Relaxed structures from a DFT study of interstitial Ni at the Si core of the basal 90° Shockley partial in SiC (P63mc)

They can include metastable forms and reference structures, such as a clean host or a free molecule. Learned potentials proposed many of the starting structures, and made any amorphous part.

The defect in the dipole's cell (C448NiSi448, charge -1, net moment 1 μB), relaxed in r2SCAN:
897
Lattice="19.5527 -20.1928 -1.5565 17.7566 20.1928 1.5522 0 0 12.3107" pbc="T T T"
Si 8.974 -2.385 -0.185
C 8.89 -5.505 -0.063
C 17.588 -17.964 -0.018
Si 19.377 -17.34 -0.009
C 19.46 -15.447 -0.012
Si 15.943 -14.797 -0.012
Si 21.247 -14.824 -0.013
C 15.973 -12.905 -0.012
C 21.288 -12.92 -0.013
Si 14.208 -12.278 -0.013
Si 19.516 -12.289 -0.012
Si 24.855 -12.308 -0.019
C 14.204 -10.403 -0.013
C 19.52 -10.395 -0.012
C 24.866 -10.395 -0.014
Si 12.429 -9.793 -0.015
Si 17.742 -9.767 -0.012
Si 23.083 -9.754 -0.012
Si 28.433 -9.758 -0.015
C 12.41 -7.918 -0.02
C 17.717 -7.873 -0.011
C 23.074 -7.843 -0.009
C 28.443 -7.829 -0.008
Si 8.883 -7.354 -0.036
Si 14.169 -7.284 -0.013
Si 19.486 -7.242 -0.01
Si 24.856 -7.196 -0.008
Si 30.238 -7.204 -0.014
C 14.126 -5.407 -0.009
C 19.429 -5.351 -0.008
C 24.826 -5.283 -0.002
C 30.265 -5.288 -0.016
Si 10.644 -4.887 -0.02
Si 5.412 -4.811 -0.021
Si 15.87 -4.749 -0.007
Si 21.193 -4.706 -0.01
Si 32.089 -4.689 -0.009
Si 26.619 -4.617 0.029
C 10.652 -3.056 -0.009
C 5.496 -2.926 -0.019
C 15.767 -2.858 0.001
C 21.071 -2.811 -0.014
C 32.176 -2.785 -0.014
Si 13.984 -2.254 0.003
Si 3.797 -2.235 0.01
Si 19.254 -2.198 -0.007
Si 24.636 -2.113 0.011
Si 30.384 -2.107 -0.023
C 13.779 -0.366 0.027
C 19.044 -0.312 -0.003
C 36.029 -0.305 -0.011
C 26.564 -2.686 0.088
C 4.06 -0.344 0.071
Si 5.935 0.247 0.123
Si 11.986 0.23 0.071
Si 27.161 0.538 0.36
Si 9.403 0.207 1.201
C 8.074 -3.028 1.363
Si 25.07 0.537 1.408
C 8.966 2.097 1.413
C 20.237 -17.979 1.531
C 22.123 -15.464 1.529
C 16.812 -15.43 1.525
Si 18.589 -14.811 1.525
Si 23.922 -14.849 1.522
C 13.327 -12.884 1.527
C 18.628 -12.912 1.526
C 23.957 -12.936 1.522
Si 16.86 -12.283 1.526
Si 22.181 -12.295 1.525
C 11.549 -10.412 1.525
C 16.86 -10.399 1.526
C 22.191 -10.393 1.526
C 27.54 -10.405 1.524
Si 9.773 -9.809 1.523
Si 15.084 -9.779 1.526
Si 20.408 -9.762 1.527
Si 25.76 -9.752 1.526
C 9.764 -7.944 1.511
C 15.06 -7.895 1.525
C 20.387 -7.862 1.529
C 25.761 -7.829 1.53
Si 11.528 -7.326 1.525
Si 16.821 -7.258 1.528
Si 22.163 -7.226 1.529
Si 27.55 -7.185 1.536
C 6.259 -5.457 1.515
C 11.507 -5.465 1.529
C 16.767 -5.372 1.531
C 22.11 -5.331 1.531
C 27.557 -5.265 1.548
Si 8.031 -4.876 1.457
Si 13.239 -4.787 1.529
Si 18.52 -4.727 1.531
Si 23.882 -4.677 1.532
Si 29.392 -4.653 1.542
C 2.898 -2.871 1.541
C 13.165 -2.897 1.542
C 18.404 -2.833 1.534
C 23.746 -2.781 1.523
C 29.466 -2.757 1.548
Si 6.375 -2.356 1.526
Si 11.394 -2.31 1.526
Si 16.603 -2.216 1.541
Si 21.917 -2.174 1.527
Si 33.153 -2.175 1.519
C 1.353 -0.316 1.549
C 21.677 -0.291 1.528
C 33.392 -0.284 1.488
Si 19.881 0.33 1.539
Si 35.181 0.337 1.516
Si 29.938 0.396 1.515
C 19.716 2.222 1.541
Si 5.182 2.799 1.542
Si 10.748 2.759 1.516
Si 16.147 2.822 1.545
Si 21.459 2.868 1.538
Si 31.861 2.893 1.538
C 5.251 4.7 1.536
C 10.687 4.662 1.531
C 16.064 4.713 1.543
C 21.391 4.752 1.544
C 31.924 4.779 1.541
Si 7.056 5.311 1.51
Si 12.467 5.317 1.539
Si 17.834 5.356 1.542
Si 23.143 5.408 1.548
Si 28.425 5.457 1.544
C 7.08 7.233 1.527
C 12.444 7.227 1.542
C 17.797 7.251 1.543
C 23.116 7.285 1.545
C 28.425 7.322 1.541
Si 10.655 7.855 1.539
Si 16.012 7.87 1.543
Si 21.34 7.888 1.543
Si 26.651 7.914 1.547
C 10.658 9.773 1.543
C 16.008 9.763 1.544
C 21.329 9.765 1.542
C 26.644 9.776 1.537
Si 14.231 10.401 1.545
Si 19.559 10.396 1.544
Si 24.868 10.383 1.539
C 24.867 12.25 1.534
C 14.256 12.306 1.547
C 19.575 12.286 1.545
Si 16.045 12.928 1.547
Si 21.35 12.899 1.542
C 16.105 14.82 1.548
C 21.394 14.78 1.543
Si 17.9 15.449 1.549
Si 16.275 17.994 1.549
Si 27.668 -2.092 1.604
C 11.152 -0.421 1.592
C 16.384 -0.331 1.558
Si 3.157 0.306 1.568
Si 14.564 0.285 1.583
C 3.357 2.196 1.55
C 14.377 2.178 1.55
C 30.083 2.29 1.552
C 24.902 2.39 1.551
Si 26.656 2.992 1.599
C 26.662 4.848 1.57
C 18.021 17.344 1.552
C 28.16 -0.244 1.703
C 6.748 -0.521 1.759
C 8.278 -0.526 2.473
Si 8.809 -2.356 2.906
Si 8.883 -7.341 3.045
C 8.879 -5.481 3.02
Si 10.617 -4.832 3.049
C 26.5 -2.705 3.03
Si 24.625 -2.114 3.027
C 24.381 -0.228 3.005
C 30.868 -0.245 2.979
Si 22.533 0.365 3.048
Si 32.6 0.364 3.034
Si 7.94 2.722 2.972
C 7.955 4.645 3.026
C 17.581 -17.965 3.064
Si 19.371 -17.341 3.066
C 19.457 -15.447 3.066
Si 15.955 -14.783 3.064
Si 21.244 -14.822 3.066
C 15.98 -12.897 3.066
C 21.286 -12.919 3.064
Si 14.211 -12.28 3.067
Si 19.514 -12.289 3.066
Si 24.857 -12.31 3.059
C 14.206 -10.406 3.066
C 19.52 -10.395 3.066
C 24.867 -10.396 3.064
Si 12.432 -9.797 3.063
Si 17.741 -9.768 3.066
Si 23.083 -9.757 3.066
Si 28.433 -9.756 3.066
C 12.416 -7.928 3.059
C 17.716 -7.875 3.067
C 23.071 -7.846 3.068
C 28.444 -7.826 3.075
Si 14.171 -7.285 3.062
Si 19.484 -7.243 3.068
Si 24.853 -7.202 3.069
Si 30.241 -7.202 3.077
C 14.13 -5.408 3.064
C 19.427 -5.353 3.07
C 24.82 -5.293 3.069
C 30.274 -5.292 3.087
Si 5.412 -4.817 3.064
Si 15.87 -4.747 3.07
Si 21.19 -4.708 3.07
Si 32.104 -4.697 3.073
Si 26.609 -4.633 3.071
C 5.501 -2.941 3.072
C 10.575 -2.937 3.056
C 15.765 -2.854 3.078
C 21.066 -2.815 3.069
C 32.243 -2.806 3.06
Si 3.791 -2.246 3.08
Si 13.976 -2.248 3.085
Si 19.252 -2.198 3.074
Si 30.482 -2.121 3.072
C 13.694 -0.366 3.14
C 3.977 -0.349 3.11
C 19.035 -0.314 3.073
C 36.013 -0.302 3.073
Si 5.767 0.244 3.145
Si 0.513 0.324 3.093
Si 17.238 0.312 3.086
C 6.069 2.134 3.067
C 11.659 2.121 3.086
C 17.063 2.205 3.082
C 22.341 2.251 3.08
C 32.721 2.259 3.071
C 27.518 2.374 3.144
Si 2.489 2.83 3.091
Si 13.448 2.783 3.09
Si 18.817 2.845 3.079
Si 24.057 2.941 3.096
Si 34.497 2.874 3.074
Si 29.269 2.996 3.082
C 13.375 4.682 3.081
C 18.737 4.731 3.081
C 24.024 4.809 3.097
C 29.298 4.85 3.078
Si 9.757 5.28 3.065
Si 15.154 5.336 3.083
Si 20.497 5.375 3.082
Si 25.781 5.443 3.105
Si 31.072 5.434 3.079
C 9.759 7.21 3.076
C 15.122 7.239 3.082
C 20.462 7.263 3.082
C 25.769 7.311 3.09
Si 7.979 7.866 3.07
Si 13.333 7.861 3.082
Si 18.682 7.879 3.082
Si 23.993 7.904 3.085
Si 29.311 7.916 3.081
C 13.333 9.766 3.084
C 18.673 9.765 3.082
C 23.984 9.77 3.079
Si 11.554 10.42 3.082
Si 16.9 10.399 3.083
Si 22.212 10.391 3.081
C 11.572 12.342 3.086
C 16.923 12.296 3.085
C 22.219 12.27 3.08
Si 13.371 12.95 3.084
Si 18.703 12.918 3.084
Si 23.992 12.868 3.073
C 13.423 14.847 3.084
C 18.76 14.806 3.087
Si 20.544 15.428 3.084
Si 15.234 15.466 3.086
C 15.357 17.361 3.081
Si 18.922 17.981 3.093
Si 11.816 0.221 3.187
Si 27.864 0.548 3.389
Si 8.338 0.216 4.294
Si 30.048 0.589 4.407
C 8.059 -3.007 4.496
C 8.795 2.083 4.503
C 20.235 -17.977 4.606
Si 22.041 -17.356 4.611
C 22.122 -15.462 4.603
C 16.808 -15.435 4.604
Si 18.589 -14.81 4.606
Si 23.92 -14.85 4.596
C 13.324 -12.892 4.606
C 18.627 -12.912 4.605
C 23.957 -12.936 4.597
Si 16.86 -12.283 4.606
Si 22.181 -12.296 4.602
C 11.55 -10.413 4.602
C 16.859 -10.398 4.606
C 22.19 -10.395 4.604
C 27.539 -10.406 4.6
Si 9.774 -9.81 4.598
Si 15.084 -9.777 4.604
Si 20.408 -9.763 4.605
Si 25.761 -9.751 4.603
C 9.765 -7.947 4.583
C 15.059 -7.892 4.603
C 20.387 -7.861 4.607
C 25.761 -7.826 4.608
Si 11.528 -7.324 4.589
Si 16.82 -7.258 4.606
Si 22.164 -7.225 4.607
Si 27.547 -7.169 4.614
C 6.259 -5.463 4.597
C 11.506 -5.459 4.582
C 16.766 -5.372 4.609
C 22.114 -5.327 4.608
C 27.536 -5.226 4.627
Si 8.022 -4.867 4.556
Si 13.246 -4.799 4.603
Si 18.52 -4.727 4.61
Si 23.89 -4.674 4.607
Si 29.367 -4.586 4.619
C 2.9 -2.866 4.621
C 13.18 -2.919 4.613
C 18.403 -2.833 4.613
C 23.782 -2.766 4.599
C 29.571 -2.689 4.614
Si 11.414 -2.364 4.626
Si 6.379 -2.297 4.608
Si 16.604 -2.217 4.617
Si 21.927 -2.171 4.603
Si 33.16 -2.179 4.608
C 1.367 -0.317 4.641
C 16.398 -0.331 4.624
C 21.677 -0.29 4.582
C 33.375 -0.284 4.602
Si 14.589 0.287 4.64
Si 19.878 0.329 4.603
Si 35.172 0.339 4.617
Si 25.064 0.43 4.607
C 3.37 2.191 4.634
C 14.392 2.181 4.623
C 19.71 2.222 4.617
C 24.931 2.309 4.631
C 30.147 2.411 4.613
Si 10.678 2.686 4.598
Si 5.202 2.785 4.629
Si 16.155 2.825 4.621
Si 21.452 2.868 4.617
Si 31.905 2.944 4.614
C 10.654 4.621 4.611
C 5.258 4.69 4.615
C 16.069 4.715 4.62
C 21.388 4.753 4.621
C 26.659 4.83 4.646
C 31.945 4.812 4.616
Si 7.063 5.296 4.588
Si 12.45 5.297 4.617
Si 17.837 5.357 4.62
Si 23.136 5.419 4.626
Si 28.425 5.443 4.629
C 7.083 7.225 4.605
C 12.436 7.216 4.619
C 17.799 7.252 4.621
C 23.113 7.293 4.624
C 28.426 7.313 4.622
Si 10.653 7.857 4.615
Si 16.013 7.87 4.621
Si 21.338 7.891 4.622
Si 26.652 7.912 4.625
C 10.658 9.774 4.62
C 16.008 9.764 4.622
C 21.328 9.767 4.62
C 26.644 9.773 4.615
Si 14.231 10.404 4.622
Si 19.558 10.397 4.621
Si 24.869 10.384 4.617
C 14.256 12.309 4.623
C 19.574 12.286 4.623
C 24.868 12.254 4.612
Si 16.044 12.93 4.624
Si 21.348 12.898 4.62
C 16.105 14.823 4.625
C 21.393 14.778 4.621
Si 17.9 15.452 4.626
C 18.019 17.348 4.631
Si 16.271 17.996 4.627
Si 27.044 -2.063 4.658
C 6.595 -0.401 4.687
Si 3.183 0.301 4.665
Si 26.659 2.967 4.671
C 11.023 -0.534 4.836
C 26.801 -0.19 4.771
Ni 28.701 -0.913 5.137
C 9.482 -0.554 5.513
Si 8.974 -2.385 5.97
C 17.584 -17.965 6.14
Si 19.374 -17.341 6.147
C 19.458 -15.448 6.144
Si 15.943 -14.798 6.143
Si 21.246 -14.825 6.143
C 15.973 -12.906 6.143
C 21.287 -12.92 6.143
Si 14.208 -12.278 6.143
Si 19.515 -12.29 6.144
Si 24.855 -12.308 6.136
C 14.204 -10.403 6.142
C 19.52 -10.396 6.144
C 24.865 -10.395 6.141
Si 12.429 -9.793 6.14
Si 17.742 -9.767 6.144
Si 23.081 -9.757 6.143
Si 28.433 -9.757 6.14
C 12.41 -7.918 6.136
C 17.717 -7.874 6.145
C 23.069 -7.848 6.146
C 28.444 -7.828 6.147
Si 8.883 -7.354 6.12
Si 14.169 -7.284 6.143
Si 19.485 -7.242 6.146
Si 24.85 -7.203 6.147
Si 30.241 -7.207 6.143
C 8.89 -5.505 6.092
C 14.127 -5.407 6.146
C 19.428 -5.352 6.148
C 30.274 -5.3 6.144
Si 10.644 -4.887 6.136
Si 5.412 -4.811 6.134
Si 15.87 -4.749 6.149
Si 21.192 -4.707 6.148
C 10.652 -3.056 6.146
C 5.495 -2.926 6.136
C 21.071 -2.811 6.147
C 24.211 -0.254 6.112
C 36.022 -0.305 6.15
C 30.662 -0.234 6.093
Si 22.469 0.356 6.136
Si 32.513 0.369 6.121
C 11.685 2.122 6.142
Si 7.95 2.724 6.09
C 7.958 4.647 6.126
Si 9.758 5.285 6.145
Si 7.979 7.866 6.147
C 24.812 -5.296 6.153
Si 32.103 -4.7 6.151
Si 26.596 -4.63 6.188
C 15.769 -2.857 6.156
C 32.244 -2.803 6.165
Si 13.985 -2.254 6.158
Si 3.795 -2.235 6.166
Si 19.254 -2.197 6.151
Si 30.474 -2.161 6.161
Si 24.578 -2.118 6.189
C 13.78 -0.366 6.183
C 4.059 -0.344 6.226
C 19.044 -0.312 6.154
Si 11.986 0.23 6.226
Si 0.506 0.325 6.166
Si 17.232 0.311 6.167
C 6.101 2.142 6.183
C 17.06 2.204 6.163
C 22.333 2.251 6.154
C 32.702 2.254 6.151
C 27.508 2.353 6.224
Si 13.46 2.796 6.153
Si 18.817 2.842 6.16
Si 24.052 2.943 6.158
Si 29.267 2.944 6.175
Si 34.486 2.864 6.155
C 13.38 4.689 6.156
C 18.737 4.73 6.16
C 24.022 4.809 6.16
C 29.292 4.817 6.166
Si 15.157 5.339 6.157
Si 20.497 5.374 6.161
Si 25.781 5.441 6.179
Si 31.065 5.42 6.158
C 9.76 7.213 6.153
C 15.124 7.24 6.159
C 20.462 7.263 6.161
C 25.768 7.309 6.166
Si 13.334 7.86 6.157
Si 18.682 7.878 6.16
Si 23.993 7.903 6.162
Si 29.312 7.916 6.158
C 13.335 9.764 6.159
C 18.673 9.765 6.16
C 23.984 9.77 6.157
Si 11.557 10.415 6.16
Si 16.899 10.399 6.161
Si 22.212 10.39 6.158
C 11.579 12.33 6.165
C 16.922 12.296 6.163
C 22.219 12.269 6.158
Si 13.374 12.946 6.165
Si 18.703 12.919 6.162
Si 23.992 12.865 6.152
C 13.43 14.843 6.168
C 18.76 14.808 6.164
Si 20.544 15.431 6.163
Si 15.237 15.465 6.167
C 15.362 17.361 6.169
Si 18.923 17.982 6.175
C 26.457 -2.711 6.278
Si 5.934 0.247 6.278
Si 27.177 0.538 6.54
Si 9.403 0.207 7.356
C 8.074 -3.028 7.518
Si 8.031 -4.876 7.612
Si 25.073 0.532 7.566
C 8.966 2.097 7.568
C 20.237 -17.979 7.687
C 22.123 -15.464 7.684
C 16.809 -15.433 7.681
Si 18.587 -14.812 7.681
Si 23.922 -14.849 7.677
C 13.327 -12.885 7.682
C 18.627 -12.913 7.682
C 23.957 -12.936 7.677
Si 16.859 -12.284 7.681
Si 22.181 -12.295 7.681
C 11.549 -10.412 7.68
C 16.86 -10.399 7.682
C 22.19 -10.393 7.683
C 27.54 -10.406 7.678
Si 9.773 -9.809 7.678
Si 15.084 -9.779 7.681
Si 20.407 -9.763 7.683
Si 25.76 -9.753 7.681
C 9.764 -7.944 7.666
C 15.06 -7.895 7.68
C 20.386 -7.863 7.685
C 25.76 -7.831 7.685
Si 11.529 -7.326 7.68
Si 16.821 -7.258 7.684
Si 22.162 -7.228 7.685
Si 27.548 -7.186 7.689
C 6.259 -5.457 7.67
C 11.508 -5.465 7.684
C 16.767 -5.372 7.687
C 22.108 -5.332 7.688
C 27.553 -5.266 7.701
Si 13.239 -4.787 7.684
Si 18.52 -4.727 7.688
Si 23.879 -4.678 7.692
Si 29.392 -4.665 7.691
C 2.897 -2.871 7.697
C 13.165 -2.897 7.697
C 18.403 -2.833 7.691
C 23.737 -2.783 7.708
C 29.472 -2.776 7.694
Si 6.376 -2.356 7.681
Si 11.394 -2.31 7.681
Si 16.603 -2.216 7.697
Si 21.913 -2.175 7.697
Si 33.156 -2.179 7.696
Si 27.669 -2.09 7.744
C 11.153 -0.421 7.747
C 1.352 -0.316 7.705
C 16.384 -0.331 7.714
C 21.674 -0.291 7.69
C 33.374 -0.285 7.656
Si 3.156 0.306 7.724
Si 14.564 0.285 7.739
Si 19.88 0.329 7.698
Si 35.171 0.337 7.678
Si 29.939 0.391 7.689
C 3.357 2.195 7.706
C 14.376 2.178 7.706
C 19.715 2.222 7.698
C 30.083 2.285 7.71
C 24.904 2.386 7.704
Si 5.181 2.799 7.697
Si 10.748 2.759 7.671
Si 16.147 2.822 7.701
Si 21.459 2.867 7.697
Si 31.86 2.89 7.694
C 5.251 4.7 7.691
C 10.687 4.662 7.686
C 16.064 4.713 7.698
C 21.391 4.752 7.701
C 26.663 4.845 7.727
C 31.923 4.777 7.696
Si 7.056 5.31 7.665
Si 12.467 5.317 7.695
Si 17.834 5.356 7.698
Si 23.143 5.407 7.707
Si 28.426 5.454 7.701
C 7.08 7.233 7.682
C 12.444 7.227 7.697
C 17.797 7.251 7.699
C 23.116 7.285 7.703
C 28.426 7.32 7.696
Si 10.655 7.856 7.694
Si 16.012 7.87 7.699
Si 21.34 7.888 7.7
Si 26.651 7.913 7.702
C 10.659 9.774 7.698
C 16.008 9.764 7.7
C 21.329 9.766 7.698
C 26.644 9.775 7.693
Si 14.231 10.401 7.7
Si 19.559 10.396 7.699
Si 24.868 10.382 7.695
C 24.867 12.25 7.69
C 14.256 12.306 7.704
C 19.574 12.286 7.7
Si 16.044 12.929 7.703
Si 21.349 12.899 7.697
C 16.105 14.821 7.706
C 21.393 14.78 7.698
Si 17.9 15.449 7.706
C 18.019 17.344 7.711
Si 16.274 17.994 7.71
Si 26.659 2.99 7.757
C 6.748 -0.521 7.914
C 28.162 -0.241 7.919
C 8.279 -0.526 8.628
Si 8.809 -2.356 9.061
Si 7.94 2.723 9.127
C 17.579 -17.965 9.219
Si 19.37 -17.341 9.221
C 19.456 -15.447 9.221
Si 15.952 -14.786 9.22
Si 21.244 -14.822 9.222
C 15.979 -12.899 9.222
C 21.286 -12.919 9.22
Si 14.21 -12.281 9.222
Si 19.514 -12.289 9.221
Si 24.857 -12.31 9.214
C 14.206 -10.406 9.221
C 19.52 -10.395 9.222
C 24.867 -10.397 9.22
Si 12.432 -9.797 9.219
Si 17.741 -9.768 9.222
Si 23.084 -9.756 9.221
Si 28.433 -9.758 9.22
C 12.416 -7.928 9.214
C 17.716 -7.875 9.223
C 23.073 -7.844 9.223
C 28.443 -7.829 9.229
Si 8.883 -7.341 9.2
Si 14.171 -7.285 9.218
Si 19.484 -7.243 9.224
Si 24.856 -7.198 9.224
Si 30.238 -7.208 9.234
C 8.879 -5.481 9.175
C 14.13 -5.408 9.219
C 19.427 -5.353 9.227
C 24.827 -5.287 9.225
C 30.268 -5.295 9.245
Si 5.413 -4.817 9.22
Si 10.617 -4.832 9.204
Si 15.869 -4.747 9.226
Si 21.19 -4.709 9.227
Si 32.095 -4.701 9.233
Si 26.621 -4.617 9.23
C 5.502 -2.941 9.227
C 10.575 -2.937 9.211
C 15.764 -2.854 9.233
C 21.062 -2.816 9.232
C 32.195 -2.806 9.236
C 26.571 -2.687 9.227
Si 3.792 -2.246 9.235
Si 13.975 -2.248 9.241
Si 19.25 -2.199 9.233
Si 24.675 -2.119 9.201
Si 30.42 -2.116 9.232
C 19.034 -0.315 9.23
C 30.828 -0.252 9.178
C 36.012 -0.302 9.229
C 24.395 -0.237 9.159
Si 0.513 0.324 9.249
Si 17.237 0.312 9.242
Si 22.543 0.36 9.206
Si 32.572 0.359 9.206
C 6.07 2.134 9.222
C 11.658 2.121 9.242
C 17.063 2.205 9.238
C 22.347 2.248 9.236
C 32.713 2.254 9.228
Si 2.489 2.83 9.246
Si 13.447 2.783 9.245
Si 18.817 2.844 9.235
Si 34.49 2.871 9.231
Si 29.277 2.994 9.245
C 7.955 4.645 9.182
C 13.375 4.682 9.236
C 18.737 4.731 9.236
C 29.3 4.848 9.235
Si 9.757 5.28 9.22
Si 15.154 5.336 9.238
Si 20.496 5.375 9.238
Si 31.073 5.433 9.235
C 9.76 7.21 9.231
C 15.122 7.238 9.238
C 20.461 7.263 9.238
C 25.769 7.31 9.245
Si 7.979 7.865 9.225
Si 13.333 7.86 9.238
Si 18.682 7.878 9.237
Si 23.994 7.904 9.24
Si 29.312 7.916 9.236
C 13.334 9.766 9.24
C 18.673 9.765 9.238
C 23.984 9.77 9.235
Si 11.555 10.418 9.239
Si 16.9 10.399 9.239
Si 22.212 10.391 9.236
C 11.573 12.338 9.245
C 16.923 12.296 9.241
C 22.219 12.27 9.235
Si 13.372 12.946 9.244
Si 18.703 12.918 9.24
Si 23.992 12.868 9.228
C 13.425 14.842 9.249
C 18.76 14.806 9.243
Si 20.544 15.428 9.24
Si 15.234 15.464 9.247
C 13.694 -0.366 9.295
C 3.978 -0.35 9.265
Si 5.767 0.244 9.3
Si 11.816 0.221 9.342
C 27.523 2.375 9.303
Si 24.065 2.93 9.255
C 24.027 4.802 9.255
Si 25.781 5.443 9.26
C 15.359 17.361 9.254
Si 18.921 17.981 9.251
Si 27.878 0.564 9.615
Si 8.338 0.216 10.45
Si 29.976 0.536 10.632
C 9.765 -7.946 10.739
Si 11.527 -7.324 10.744
C 11.506 -5.459 10.737
Si 8.022 -4.867 10.711
C 8.06 -3.007 10.651
C 21.682 -0.292 10.737
C 8.795 2.083 10.658
Si 7.063 5.296 10.743
C 20.236 -17.976 10.76
Si 22.042 -17.356 10.765
C 22.123 -15.461 10.758
C 16.808 -15.435 10.76
Si 18.588 -14.81 10.762
Si 23.921 -14.849 10.752
C 13.324 -12.892 10.761
C 18.626 -12.912 10.761
C 23.957 -12.936 10.753
Si 16.86 -12.283 10.761
Si 22.181 -12.295 10.758
C 11.55 -10.412 10.757
C 16.859 -10.398 10.761
C 22.191 -10.393 10.76
C 27.539 -10.407 10.756
Si 9.774 -9.81 10.753
Si 15.084 -9.777 10.759
Si 20.409 -9.761 10.761
Si 25.76 -9.751 10.759
C 15.059 -7.892 10.759
C 20.39 -7.859 10.762
C 25.76 -7.827 10.763
Si 16.82 -7.258 10.761
Si 22.167 -7.222 10.762
Si 27.545 -7.176 10.768
C 6.26 -5.463 10.752
C 16.766 -5.372 10.764
C 22.12 -5.324 10.764
C 27.535 -5.244 10.78
Si 13.246 -4.799 10.758
Si 18.519 -4.727 10.765
Si 23.899 -4.668 10.763
Si 29.343 -4.606 10.768
C 2.902 -2.867 10.776
C 13.179 -2.919 10.768
C 18.399 -2.834 10.769
C 23.802 -2.765 10.755
C 29.342 -2.632 10.767
Si 11.413 -2.364 10.781
Si 6.379 -2.297 10.763
Si 16.602 -2.217 10.773
Si 21.94 -2.172 10.759
Si 33.139 -2.175 10.765
Si 27.379 -2.064 10.824
C 6.595 -0.401 10.842
C 1.371 -0.317 10.795
C 16.396 -0.331 10.78
C 33.373 -0.284 10.759
Si 3.185 0.301 10.82
Si 14.588 0.287 10.796
Si 19.882 0.328 10.758
Si 35.17 0.338 10.772
Si 25.109 0.388 10.755
C 3.371 2.191 10.789
C 14.392 2.181 10.779
C 19.713 2.221 10.772
C 24.951 2.286 10.786
C 30.142 2.388 10.773
Si 10.678 2.686 10.753
Si 5.202 2.785 10.784
Si 16.154 2.825 10.777
Si 21.456 2.866 10.772
Si 31.895 2.934 10.772
Si 26.665 2.974 10.828
C 10.654 4.621 10.766
C 5.258 4.69 10.771
C 16.069 4.715 10.775
C 21.389 4.752 10.776
C 26.66 4.834 10.802
C 31.942 4.807 10.772
Si 12.45 5.297 10.772
Si 17.836 5.357 10.775
Si 23.138 5.417 10.781
Si 28.426 5.445 10.784
C 7.083 7.225 10.76
C 12.436 7.216 10.774
C 17.798 7.252 10.776
C 23.113 7.291 10.778
C 28.426 7.314 10.777
Si 10.653 7.856 10.771
Si 16.013 7.87 10.776
Si 21.338 7.891 10.777
Si 26.652 7.913 10.78
C 10.658 9.773 10.776
C 16.009 9.764 10.777
C 21.328 9.767 10.775
C 26.644 9.773 10.77
Si 14.231 10.403 10.778
Si 19.558 10.396 10.777
Si 24.869 10.384 10.772
C 14.256 12.307 10.782
C 19.574 12.285 10.778
C 24.868 12.254 10.767
Si 16.045 12.929 10.781
Si 21.349 12.898 10.775
C 16.105 14.821 10.784
C 21.393 14.778 10.777
Si 17.9 15.451 10.784
C 18.02 17.348 10.791
Si 16.272 17.995 10.79
C 11.023 -0.534 10.991
C 26.88 -0.233 10.953
C 9.482 -0.554 11.668
C 30.657 -0.217 12.231
Si 7.95 2.724 12.246
C 24.225 -0.259 12.261
Si 0.509 0.325 12.319
Si 17.232 0.311 12.321
Si 22.48 0.352 12.285
Si 32.512 0.37 12.277
C 6.101 2.142 12.338
C 11.685 2.122 12.297
C 17.061 2.204 12.318
C 22.338 2.248 12.307
C 32.703 2.255 12.308
Si 13.46 2.795 12.309
Si 18.817 2.842 12.314
Si 24.059 2.935 12.308
Si 29.269 2.947 12.327
Si 34.485 2.865 12.31
C 7.958 4.647 12.281
C 13.38 4.689 12.311
C 18.736 4.73 12.314
C 24.024 4.804 12.313
C 29.292 4.82 12.321
Si 9.758 5.285 12.3
Si 15.157 5.339 12.312
Si 20.497 5.373 12.315
Si 25.781 5.443 12.334
Si 31.065 5.42 12.313
C 9.76 7.212 12.308
C 15.123 7.24 12.314
C 20.462 7.262 12.315
C 25.768 7.31 12.321
Si 7.979 7.865 12.303
Si 13.334 7.859 12.312
Si 18.682 7.878 12.315
Si 23.993 7.904 12.317
Si 29.312 7.917 12.313
C 13.335 9.763 12.315
C 18.673 9.764 12.316
C 23.984 9.77 12.312
Si 11.556 10.414 12.316
Si 16.9 10.398 12.316
Si 22.212 10.39 12.313
C 11.577 12.33 12.321
C 16.923 12.295 12.318
C 22.219 12.269 12.313
Si 13.373 12.947 12.322
Si 18.703 12.918 12.317
Si 23.992 12.866 12.308
C 13.425 14.845 12.325
C 18.761 14.807 12.32
Si 20.545 15.43 12.318
Si 15.233 15.465 12.323
C 15.347 17.362 12.325
Si 18.927 17.981 12.33
C 27.509 2.355 12.379
